Relaxed structures from a DFT study of Ga on Zn's site at the intrinsic stacking fault on (111) in ZnSe (F-43m)

They can include metastable forms and reference structures, such as a clean host or a free molecule. Learned potentials proposed many of the starting structures, and made any amorphous part.

A guest at one site (GaSe96Zn95, charge +1), relaxed in r2SCAN:
192
Lattice="12.0207 -6.9402 0 0 13.8803 0 0 0 26.1967" pbc="T T T"
Se 6.011 -3.47 2.441
Se 10.016 -3.469 2.438
Se 0 0 2.439
Se 4.007 0 2.439
Se 8.014 0 2.441
Se 2.004 3.47 2.439
Se 6.012 3.471 2.438
Se 10.017 3.47 2.441
Se 0 6.94 2.441
Se 4.007 6.94 2.441
Se 8.014 6.94 2.441
Se 2.004 10.408 2.438
Zn 12.019 -4.626 3.246
Zn 6.01 -1.157 3.25
Zn 4.009 2.314 3.245
Zn 2.004 5.783 3.25
Zn 2.004 12.722 3.246
Zn 8.014 -4.627 3.251
Zn 10.018 -1.157 3.251
Zn 8.014 2.313 3.251
Zn 6.01 5.783 3.251
Zn 10.018 5.784 3.25
Zn 0 9.254 3.251
Zn 4.007 9.254 3.251
Se 8.015 -4.628 5.712
Se 12.018 -4.625 5.708
Se 6.011 -1.157 5.711
Se 10.019 -1.157 5.712
Se 4.011 2.315 5.707
Se 8.014 2.313 5.712
Se 2.004 5.784 5.711
Se 6.01 5.784 5.712
Se 10.017 5.783 5.711
Se 0 9.254 5.712
Se 4.008 9.254 5.712
Se 2.004 12.72 5.708
Zn 4.009 -2.313 6.517
Zn 8.015 -2.314 6.517
Zn 2.004 1.157 6.487
Zn 6.012 1.155 6.517
Zn 10.018 1.157 6.52
Zn 0.002 4.628 6.517
Zn 4.006 4.628 6.517
Zn 8.013 4.626 6.517
Zn 12.019 4.627 6.517
Zn 2.004 8.098 6.517
Zn 6.011 8.097 6.52
Zn 10.017 8.095 6.517
Se 10.018 -5.784 8.986
Se 4.008 -2.313 8.985
Se 8.014 -2.313 8.98
Se 2.004 1.157 8.963
Se 6.011 1.156 8.985
Se 10.018 1.157 8.983
Se 0.001 4.627 8.985
Se 4.007 4.627 8.985
Se 8.015 4.627 8.98
Se 2.004 8.096 8.98
Se 6.011 8.097 8.983
Se 0 11.567 8.985
Zn 6.015 -3.471 9.797
Zn 10.015 -3.468 9.791
Zn 0.006 0.003 9.755
Zn 4.002 0.003 9.755
Zn 8.018 -0.003 9.797
Zn 2.004 3.464 9.755
Zn 6.014 3.472 9.791
Zn 10.014 3.469 9.797
Zn 0.001 6.944 9.797
Zn 4.007 6.944 9.797
Zn 8.011 6.937 9.798
Zn 2.004 10.407 9.791
Se 6.003 -3.462 12.264
Se 10.006 -3.463 12.259
Se 0.018 0.01 12.272
Se 3.989 0.01 12.273
Se 8.003 0.003 12.263
Se 2.004 3.45 12.273
Se 6.022 3.476 12.258
Se 10.025 3.478 12.264
Se 0.003 6.93 12.263
Se 4.004 6.93 12.263
Se 8.025 6.943 12.264
Se 2.004 10.397 12.258
Zn 9.988 -5.75 13.115
Zn 8.003 -2.307 13.103
Zn 11.977 -2.304 13.116
Ga 2.003 1.157 13.089
Zn 6.04 1.19 13.116
Zn 10.017 1.157 13.093
Zn 4.051 4.636 13.115
Zn 8.025 4.633 13.103
Zn 2.004 8.084 13.103
Zn 6.011 8.097 13.094
Zn 0.014 11.524 13.116
Zn 3.993 11.524 13.116
Se 2.004 1.157 15.526
Se 10.017 1.157 15.547
Se 6.01 8.097 15.547
Se 10.009 -5.777 15.557
Se 8.012 -2.312 15.554
Se 12.011 -2.31 15.557
Se 6.018 1.163 15.557
Se 4.016 4.63 15.557
Se 8.015 4.628 15.554
Se 2.004 8.095 15.554
Se 0.002 11.557 15.557
Se 4.005 11.557 15.557
Zn 10.008 -3.465 16.394
Zn 4.047 -0.023 16.377
Zn 8.024 -0.003 16.385
Zn 12.018 0.011 16.385
Zn 2.003 3.517 16.377
Zn 6.02 3.476 16.394
Zn 10.009 3.463 16.385
Zn 8.003 6.937 16.385
Zn 11.98 6.917 16.376
Zn 4.009 6.951 16.385
Zn 2.003 10.399 16.394
Zn 6.018 10.403 16.385
Se 10.013 -3.468 18.832
Se 0.007 0.004 18.812
Se 3.999 0.004 18.812
Se 8.012 0.002 18.827
Se 12.019 -0.003 18.827
Se 2.003 3.461 18.812
Se 6.014 3.472 18.832
Se 10.019 3.47 18.827
Se 4.008 6.937 18.827
Se 8.015 6.942 18.827
Se 2.003 10.405 18.832
Se 6.007 10.41 18.827
Zn 12.016 -4.624 19.648
Zn 6.008 -1.156 19.644
Zn 4.011 2.316 19.648
Zn 2.003 5.781 19.644
Zn 10.019 5.784 19.644
Zn 2.003 12.718 19.648
Zn 10.014 -1.154 19.654
Zn 8.017 2.314 19.654
Zn 12.019 2.309 19.654
Zn 6.013 5.786 19.654
Zn 4.008 9.249 19.654
Zn 8.009 9.254 19.654
Se 8.012 -4.626 22.099
Se 2.003 -1.156 22.092
Se 6.006 -1.155 22.091
Se 10.016 -1.156 22.099
Se 0.001 2.313 22.092
Se 4.006 2.313 22.092
Se 8.015 2.314 22.099
Se 2.003 5.779 22.091
Se 6.012 5.784 22.099
Se 10.021 5.785 22.091
Se 0 9.252 22.099
Se 4.007 9.252 22.099
Zn 10.017 -5.783 22.915
Zn 4.006 -2.314 22.915
Zn 8.01 -2.312 22.915
Zn 2.003 1.157 22.914
Zn 6.01 1.157 22.915
Zn 10.017 1.157 22.92
Zn -0.001 4.626 22.915
Zn 4.007 4.626 22.915
Zn 8.017 4.629 22.915
Zn 2.003 8.093 22.915
Zn 6.01 8.097 22.92
Zn 0 11.566 22.915
Se 10.017 -5.783 25.365
Se 4.006 -2.313 25.365
Se 8.012 -2.312 25.365
Se 2.003 1.157 25.364
Se 6.01 1.157 25.365
Se 10.017 1.157 25.369
Se 0 4.626 25.365
Se 4.007 4.626 25.365
Se 8.016 4.628 25.365
Se 2.003 8.094 25.365
Se 6.01 8.097 25.369
Se 0 11.567 25.365
Zn 6.01 -3.47 26.182
Zn 10.016 -3.469 26.179
Zn 0 0 26.18
Zn 4.007 0 26.18
Zn 8.013 0 26.182
Zn 2.003 3.47 26.18
Zn 6.012 3.471 26.179
Zn 10.018 3.47 26.182
Zn 0 6.939 26.182
Zn 4.007 6.939 26.182
Zn 8.015 6.94 26.182
Zn 2.003 10.408 26.179

A guest at one site (GaSe96Zn95, charge +1), relaxed in r2SCAN:
192
Lattice="12.0207 -6.9402 0 0 13.8803 0 0 0 26.1967" pbc="T T T"
Se 6.015 -3.473 2.441
Se 10.016 -3.468 2.439
Se 0 0 2.438
Se 4.01 0 2.439
Se 8.014 0 2.436
Se 2.005 3.472 2.439
Se 6.007 3.468 2.441
Se 10.016 3.468 2.439
Se 0 6.945 2.441
Se 4.007 6.94 2.436
Se 8.012 6.94 2.439
Se 2.005 10.408 2.439
Zn 2.006 -1.158 3.233
Zn 6.014 -1.159 3.245
Zn 10.018 -1.153 3.245
Zn 0 2.316 3.233
Zn 8.011 2.312 3.245
Zn 2.004 5.787 3.245
Zn 6.008 5.781 3.245
Zn 10.015 5.782 3.233
Zn 4.01 9.252 3.245
Zn 8.018 -4.629 3.251
Zn 4.004 2.311 3.251
Zn 0 9.257 3.251
Se 8.021 -4.631 5.721
Se 2.013 -1.162 5.704
Se 6.017 -1.16 5.708
Se 10.018 -1.15 5.708
Se 0 2.324 5.704
Se 4.001 2.31 5.722
Se 8.008 2.31 5.708
Se 2.004 5.79 5.708
Se 6.005 5.78 5.708
Se 10.009 5.778 5.704
Se 4.013 9.25 5.708
Se 0 9.261 5.722
Zn 10.03 -5.791 6.479
Zn 4.022 -2.322 6.513
Zn 8.021 -2.311 6.522
Zn 1.991 1.149 6.479
Zn 6.009 1.149 6.521
Zn 10.012 1.162 6.522
Zn 0.001 4.643 6.513
Zn 4 4.629 6.521
Zn 8 4.618 6.513
Zn 2.009 8.102 6.521
Zn 6.012 8.089 6.521
Zn 0.001 11.582 6.479
Se 10.034 -5.793 8.991
Se 4.019 -2.32 8.975
Se 8.023 -2.32 8.982
Se 1.987 1.147 8.991
Se 6.001 1.153 8.982
Se 10.019 1.167 8.982
Se 0 4.64 8.975
Se 3.999 4.62 8.982
Se 8.003 4.62 8.975
Se 2.003 8.108 8.982
Se 6.021 8.093 8.982
Se 0 11.587 8.991
Zn 6.023 -3.477 9.818
Zn 10.032 -3.428 9.832
Ga 0 0.001 9.808
Zn 4.037 -0.033 9.832
Zn 8.014 0 9.812
Zn 1.99 3.513 9.832
Zn 5.999 3.463 9.817
Zn 9.974 3.461 9.832
Zn 4.007 6.94 9.812
Zn 7.984 6.906 9.832
Zn 0.001 6.954 9.817
Zn 2.047 10.402 9.831
Se 0.001 0 12.245
Se 6.012 -3.471 12.269
Se 10.019 -3.46 12.274
Se 4.015 -0.006 12.273
Se 8.014 0 12.266
Se 2.003 3.48 12.273
Se 6.009 3.469 12.269
Se 10.008 3.466 12.274
Se 0 6.942 12.269
Se 4.007 6.94 12.266
Se 8.006 6.934 12.274
Se 2.013 10.406 12.273
Zn 9.977 -5.76 13.099
Zn 4.017 -2.319 13.115
Zn 8.005 -2.307 13.108
Zn 10.016 1.146 13.108
Zn 2.045 1.18 13.1
Zn 6.021 1.161 13.108
Zn 0 4.637 13.116
Zn 4.016 4.633 13.108
Zn 8.005 4.621 13.116
Zn 2.005 8.086 13.108
Zn 6.001 8.101 13.108
Zn 0.001 11.519 13.099
Se 10.022 -5.786 15.54
Se 1.999 1.154 15.54
Se 0 11.572 15.54
Se 4.009 -2.314 15.558
Se 8.014 -2.314 15.554
Se 6.011 1.157 15.555
Se 10.018 1.156 15.554
Se 0 4.628 15.558
Se 4.007 4.626 15.554
Se 8.013 4.626 15.558
Se 2.004 8.097 15.554
Se 6.011 8.097 15.555
Zn 6.013 -3.472 16.383
Zn 10.017 -3.47 16.377
Zn 0 0 16.381
Zn 4.008 0 16.377
Zn 8.014 0 16.382
Zn 2.004 3.471 16.377
Zn 6.008 3.469 16.383
Zn 10.017 3.469 16.377
Zn 0 6.943 16.383
Zn 4.007 6.94 16.382
Zn 8.013 6.94 16.377
Zn 2.004 10.409 16.377
Se 6.01 -3.47 18.827
Se 10.017 -3.473 18.822
Se 0 0 18.822
Se 4.005 0.001 18.822
Se 8.014 0 18.826
Se 2.004 3.467 18.822
Se 6.011 3.47 18.827
Se 10.02 3.471 18.822
Se 0 6.939 18.827
Se 4.007 6.94 18.826
Se 8.016 6.942 18.822
Se 2.001 10.411 18.822
Zn 8.013 -4.627 19.645
Zn 2.005 -1.157 19.644
Zn 6.009 -1.156 19.644
Zn 10.017 -1.159 19.644
Zn 0 2.314 19.644
Zn 4.008 2.314 19.645
Zn 8.016 2.314 19.644
Zn 2.004 5.781 19.644
Zn 6.012 5.785 19.644
Zn 10.017 5.783 19.644
Zn 0 9.252 19.645
Zn 4.005 9.254 19.644
Se 8.014 -4.627 22.095
Se 2.004 -1.157 22.094
Se 6.01 -1.156 22.094
Se 10.018 -1.158 22.094
Se 0 2.313 22.094
Se 4.007 2.313 22.095
Se 8.015 2.314 22.094
Se 2.004 5.782 22.094
Se 6.012 5.784 22.094
Se 10.018 5.783 22.094
Se 0 9.253 22.095
Se 4.006 9.254 22.094
Zn 10.017 -5.784 22.909
Zn 4.007 -2.314 22.911
Zn 8.013 -2.313 22.909
Zn 2.004 1.157 22.909
Zn 6.011 1.157 22.909
Zn 10.018 1.156 22.909
Zn 0 4.626 22.911
Zn 4.008 4.627 22.909
Zn 8.014 4.627 22.911
Zn 2.004 8.096 22.909
Zn 6.01 8.097 22.909
Zn 0 11.567 22.909
Se 10.017 -5.783 25.365
Se 4.008 -2.314 25.367
Se 8.014 -2.314 25.364
Se 2.004 1.157 25.365
Se 6.011 1.157 25.364
Se 10.018 1.156 25.364
Se 0 4.627 25.367
Se 4.008 4.627 25.364
Se 8.013 4.626 25.367
Se 2.004 8.096 25.364
Se 6.011 8.097 25.364
Se 0 11.566 25.365
Zn 6.012 -3.471 26.177
Zn 10.017 -3.47 26.174
Zn 0 0 26.172
Zn 4.008 0 26.174
Zn 8.014 0 26.173
Zn 2.005 3.47 26.174
Zn 6.009 3.469 26.177
Zn 10.017 3.469 26.174
Zn 0 6.942 26.177
Zn 4.007 6.94 26.173
Zn 8.013 6.94 26.174
Zn 2.004 10.409 26.174

A guest at one site (GaSe96Zn95, charge +1), relaxed in r2SCAN:
192
Lattice="12.0207 -6.9402 0 0 13.8803 0 0 0 26.1967" pbc="T T T"
Se 6.009 -3.469 2.44
Se 10.018 -3.471 2.44
Se 0 0 2.44
Se 4.007 0 2.44
Se 8.014 0 2.444
Se 2.004 3.469 2.44
Se 6.013 3.471 2.44
Se 10.018 3.47 2.44
Se 0 6.938 2.44
Se 4.007 6.94 2.444
Se 8.014 6.94 2.44
Se 2.003 10.41 2.44
Zn 8.013 -4.626 3.254
Zn 2.004 -1.157 3.255
Zn 6.01 -1.157 3.257
Zn 10.018 -1.158 3.257
Zn 0 2.313 3.255
Zn 4.009 2.314 3.254
Zn 8.015 2.314 3.257
Zn 2.004 5.783 3.257
Zn 6.011 5.784 3.257
Zn 10.018 5.783 3.255
Zn 0 9.252 3.254
Zn 4.007 9.254 3.257
Se 8.013 -4.626 5.71
Se 2.004 -1.157 5.711
Se 6.01 -1.157 5.713
Se 10.018 -1.157 5.713
Se 0 2.313 5.711
Se 4.009 2.314 5.71
Se 8.014 2.314 5.713
Se 2.004 5.783 5.713
Se 6.011 5.783 5.713
Se 10.017 5.783 5.711
Se 0 9.252 5.71
Se 4.007 9.254 5.713
Zn 10.016 -5.783 6.517
Zn 4.007 -2.313 6.523
Zn 8.015 -2.313 6.522
Zn 2.006 1.158 6.517
Zn 6.011 1.156 6.522
Zn 10.017 1.157 6.522
Zn 0 4.626 6.523
Zn 4.007 4.627 6.522
Zn 8.014 4.627 6.523
Zn 2.004 8.097 6.522
Zn 6.011 8.096 6.522
Zn 0 11.565 6.517
Se 10.015 -5.782 8.978
Se 4.007 -2.314 8.984
Se 8.015 -2.313 8.983
Se 2.007 1.158 8.979
Se 6.011 1.156 8.983
Se 10.017 1.157 8.983
Se 0 4.627 8.984
Se 4.007 4.627 8.983
Se 8.014 4.627 8.984
Se 2.004 8.097 8.983
Se 6.011 8.096 8.983
Se 0 11.563 8.979
Zn 6.012 -3.471 9.794
Zn 10.018 -3.469 9.794
Zn 0 0 9.764
Zn 4.008 -0.001 9.794
Zn 8.014 0 9.796
Zn 2.004 3.471 9.794
Zn 6.01 3.469 9.794
Zn 10.017 3.469 9.794
Zn 0 6.941 9.794
Zn 4.007 6.94 9.796
Zn 8.014 6.94 9.794
Zn 2.005 10.41 9.794
Se 0 0 12.246
Se 6.011 -3.47 12.262
Se 10.017 -3.47 12.268
Se 4.008 0 12.268
Se 8.014 0 12.265
Se 2.005 3.47 12.268
Se 6.011 3.47 12.262
Se 10.018 3.47 12.268
Se 0 6.94 12.262
Se 4.007 6.94 12.265
Se 8.014 6.941 12.268
Se 2.004 10.41 12.268
Zn 10.024 -5.787 13.041
Zn 1.998 1.153 13.04
Zn 0.001 11.573 13.04
Zn 4.01 -2.315 13.076
Zn 8.01 -2.312 13.081
Zn 6.014 1.16 13.081
Zn 10.019 1.152 13.081
Zn 0 4.63 13.075
Zn 4.012 4.628 13.081
Zn 8.012 4.625 13.076
Zn 2.003 8.092 13.081
Zn 6.008 8.1 13.081
Se 4.018 -2.32 15.543
Se 8.022 -2.321 15.547
Se 6.001 1.154 15.547
Se 10.02 1.167 15.547
Se 0 4.64 15.543
Se 4 4.619 15.547
Se 8.003 4.62 15.543
Se 2.001 8.107 15.547
Se 6.021 8.094 15.547
Se 10.036 -5.794 15.557
Se 1.986 1.146 15.557
Se 0 11.587 15.557
Zn 6.023 -3.477 16.381
Zn 10.031 -3.428 16.393
Ga 0.001 0 16.371
Zn 4.037 -0.033 16.394
Zn 8.014 0 16.372
Zn 1.991 3.512 16.393
Zn 5.999 3.463 16.381
Zn 9.975 3.461 16.394
Zn 4.007 6.94 16.372
Zn 7.985 6.908 16.393
Zn 0.001 6.954 16.381
Zn 2.047 10.401 16.394
Se 6.009 -3.469 18.826
Se 10.009 -3.466 18.83
Se 0 0 18.802
Se 4.015 0.005 18.83
Se 8.014 0 18.82
Se 2.012 3.474 18.83
Se 6.013 3.471 18.826
Se 10.018 3.461 18.83
Se 0 6.937 18.826
Se 4.007 6.94 18.82
Se 8.007 6.945 18.829
Se 2.003 10.401 18.83
Zn 2.045 -1.18 19.65
Zn 0 2.361 19.65
Zn 8.004 -4.621 19.661
Zn 6.021 -1.16 19.657
Zn 10.015 -1.146 19.657
Zn 4.018 2.319 19.661
Zn 8.006 2.306 19.657
Zn 2.006 5.794 19.657
Zn 6 5.78 19.657
Zn 9.976 5.759 19.65
Zn 0 9.241 19.661
Zn 4.015 9.246 19.657
Se 8.011 -4.625 22.101
Se 1.997 -1.153 22.086
Se 6.01 -1.155 22.099
Se 10.016 -1.159 22.099
Se 0.001 2.305 22.086
Se 4.01 2.315 22.101
Se 8.017 2.313 22.099
Se 2.005 5.781 22.099
Se 6.012 5.785 22.099
Se 10.025 5.787 22.086
Se 0 9.25 22.101
Se 4.005 9.253 22.099
Zn 10.013 -5.781 22.92
Zn 4.006 -2.313 22.917
Zn 8.012 -2.311 22.925
Zn 2.009 1.159 22.92
Zn 6.014 1.157 22.925
Zn 10.017 1.153 22.925
Zn 0.001 4.625 22.917
Zn 4.01 4.629 22.925
Zn 8.016 4.627 22.917
Zn 2.005 8.093 22.925
Zn 6.008 8.097 22.925
Zn 0.001 11.561 22.921
Se 10.018 -5.784 25.365
Se 4.004 -2.312 25.363
Se 8.013 -2.313 25.37
Se 2.003 1.156 25.365
Se 6.012 1.157 25.37
Se 10.018 1.155 25.37
Se 0 4.623 25.363
Se 4.009 4.627 25.37
Se 8.018 4.628 25.363
Se 2.004 8.095 25.37
Se 6.01 8.097 25.37
Se 0 11.567 25.365
Zn 6.008 -3.469 26.187
Zn 10.017 -3.47 26.187
Zn 0 0 26.187
Zn 4.008 0 26.187
Zn 8.014 0 26.191
Zn 2.005 3.47 26.187
Zn 6.014 3.472 26.187
Zn 10.018 3.469 26.187
Zn 0 6.936 26.187
Zn 4.007 6.94 26.191
Zn 8.014 6.941 26.187
Zn 2.003 10.409 26.187

A guest at one site (GaSe96Zn95, charge +1), relaxed in r2SCAN:
192
Lattice="12.0207 -6.9402 0 0 13.8803 0 0 0 26.1967" pbc="T T T"
Zn 10.007 -3.464 0.008
Zn 8.025 -0.004 0.004
Zn 12.019 0.011 0.003
Zn 6.021 3.476 0.007
Zn 10.009 3.463 0.004
Zn 8.004 6.937 0.004
Zn 4.01 6.951 0.004
Zn 2.004 10.398 0.007
Zn 6.019 10.403 0.003
Se 6.009 -3.47 2.445
Se 10.015 -3.468 2.447
Se 0.007 0.004 2.433
Se 4 0.004 2.433
Se 8.013 0.002 2.445
Se 2.004 3.462 2.433
Se 6.014 3.472 2.447
Se 10.02 3.47 2.445
Se -0.001 6.938 2.445
Se 4.008 6.938 2.445
Se 8.015 6.942 2.445
Se 2.004 10.407 2.447
Zn 8.011 -4.626 3.272
Zn 12.016 -4.624 3.267
Zn 6.009 -1.156 3.264
Zn 10.016 -1.154 3.272
Zn 4.012 2.316 3.267
Zn 8.017 2.314 3.272
Zn 2.004 5.782 3.264
Zn 6.013 5.786 3.272
Zn 10.019 5.784 3.264
Zn -0.001 9.251 3.272
Zn 4.008 9.251 3.272
Zn 2.004 12.718 3.267
Se 8.013 -4.626 5.717
Se 2.004 -1.156 5.711
Se 6.008 -1.155 5.71
Se 10.017 -1.156 5.717
Se 0.001 2.313 5.711
Se 4.007 2.313 5.711
Se 8.015 2.314 5.717
Se 2.004 5.78 5.71
Se 6.012 5.784 5.717
Se 10.021 5.785 5.71
Se 0 9.252 5.716
Se 4.007 9.252 5.717
Zn 10.017 -5.783 6.533
Zn 4.007 -2.314 6.533
Zn 8.011 -2.312 6.533
Zn 2.004 1.157 6.533
Zn 6.011 1.157 6.533
Zn 10.018 1.157 6.537
Zn 0 4.627 6.533
Zn 4.008 4.627 6.533
Zn 8.017 4.628 6.533
Zn 2.004 8.093 6.533
Zn 6.011 8.097 6.537
Zn 0.001 11.566 6.533
Se 10.018 -5.783 8.983
Se 4.007 -2.313 8.983
Se 8.013 -2.313 8.983
Se 2.004 1.157 8.983
Se 6.01 1.157 8.983
Se 10.018 1.157 8.986
Se 0 4.626 8.983
Se 4.007 4.626 8.983
Se 8.015 4.627 8.983
Se 2.004 8.095 8.983
Se 6.011 8.097 8.986
Se 0.001 11.567 8.983
Zn 6.011 -3.47 9.805
Zn 10.017 -3.47 9.803
Zn 0 0 9.804
Zn 4.007 0 9.804
Zn 8.014 0 9.805
Zn 2.004 3.47 9.804
Zn 6.012 3.47 9.802
Zn 10.018 3.471 9.805
Zn 0.001 6.94 9.805
Zn 4.007 6.94 9.805
Zn 8.015 6.94 9.805
Zn 2.004 10.409 9.802
Se 6.012 -3.47 12.265
Se 10.018 -3.47 12.264
Se 0 0 12.265
Se 4.008 0 12.265
Se 8.014 -0.001 12.265
Se 2.004 3.47 12.265
Se 6.011 3.47 12.263
Se 10.017 3.471 12.265
Se 0.001 6.94 12.265
Se 4.006 6.94 12.266
Se 8.015 6.939 12.266
Se 2.004 10.41 12.263
Zn 10.017 -5.783 13.082
Zn 4.007 -2.314 13.082
Zn 8.016 -2.314 13.084
Zn 2.004 1.157 13.079
Zn 6.011 1.157 13.082
Zn 10.018 1.157 13.081
Zn 0 4.627 13.082
Zn 4.008 4.627 13.082
Zn 8.013 4.626 13.084
Zn 2.004 8.098 13.084
Zn 6.011 8.097 13.081
Zn 0.001 11.566 13.082
Se 10.015 -5.784 15.548
Se 4.009 -2.316 15.548
Se 2.004 1.157 15.546
Se 6.013 1.157 15.548
Se 10.018 1.157 15.545
Se -0.001 4.629 15.548
Se 4.009 4.629 15.548
Se 6.011 8.097 15.545
Se -0.001 11.565 15.548
Se 8.019 -2.316 15.55
Se 8.01 4.624 15.55
Se 2.004 8.102 15.55
Zn 4.01 -0.001 16.344
Zn 2.004 3.473 16.344
Zn 12.019 6.939 16.344
Zn 6.014 -3.472 16.355
Zn 10.022 -3.472 16.361
Zn 8.017 -0.002 16.355
Zn 6.007 3.468 16.361
Zn 10.015 3.468 16.355
Zn 0.001 6.944 16.355
Zn 4.007 6.944 16.355
Zn 8.011 6.938 16.355
Zn 2.004 10.415 16.361
Se 6.017 -3.473 18.818
Se 10.024 -3.474 18.831
Se 4.017 -0.005 18.814
Se 8.02 -0.003 18.818
Se 2.004 3.481 18.814
Se 6.004 3.466 18.831
Se 10.012 3.467 18.818
Se 0.001 6.947 18.818
Se 4.008 6.947 18.818
Se 8.009 6.937 18.818
Se 12.012 6.935 18.814
Se 2.004 10.418 18.831
Zn 6.025 -1.165 19.624
Zn 10.025 -1.154 19.631
Zn 2.004 -1.142 19.589
Zn 0.013 2.306 19.589
Zn 3.995 2.306 19.589
Zn 8.013 2.306 19.631
Zn 12.016 2.318 19.631
Zn 2.004 5.8 19.624
Zn 6.004 5.786 19.631
Zn 10.004 5.775 19.624
Zn 8.016 9.246 19.631
Zn 4.013 9.259 19.631
Se 8.024 -4.631 22.091
Se 6.022 -1.163 22.086
Se 10.026 -1.163 22.092
Se 2.004 -1.138 22.101
Se 0.017 2.304 22.101
Se 3.991 2.304 22.101
Se 8.005 2.309 22.092
Se 2.004 5.797 22.086
Se 6.003 5.777 22.091
Se 10.006 5.777 22.086
Se 0.002 9.264 22.091
Se 4.006 9.264 22.091
Zn 4.05 -2.322 22.936
Zn 8.027 -2.32 22.922
Zn 6.04 1.124 22.936
Ga 2.004 1.157 22.915
Zn 10.018 1.157 22.916
Zn 8.002 4.62 22.922
Zn 11.978 4.618 22.937
Zn 0.014 4.668 22.936
Zn 3.994 4.669 22.937
Zn 2.004 8.111 22.922
Zn 6.011 8.097 22.916
Zn 9.988 8.064 22.937
Se 2.004 1.157 25.346
Se 10.01 -5.779 25.373
Se 8.012 -2.312 25.368
Se 12.013 -2.309 25.373
Se 6.019 1.161 25.373
Se 10.018 1.157 25.365
Se 4.015 4.631 25.373
Se 8.016 4.628 25.368
Se 2.004 8.095 25.368
Se 6.011 8.097 25.364
Se 0.001 11.558 25.373
Se 4.007 11.558 25.373
Zn 4.049 -0.024 26.194
Zn 2.004 3.518 26.194
Zn 11.98 6.916 26.194
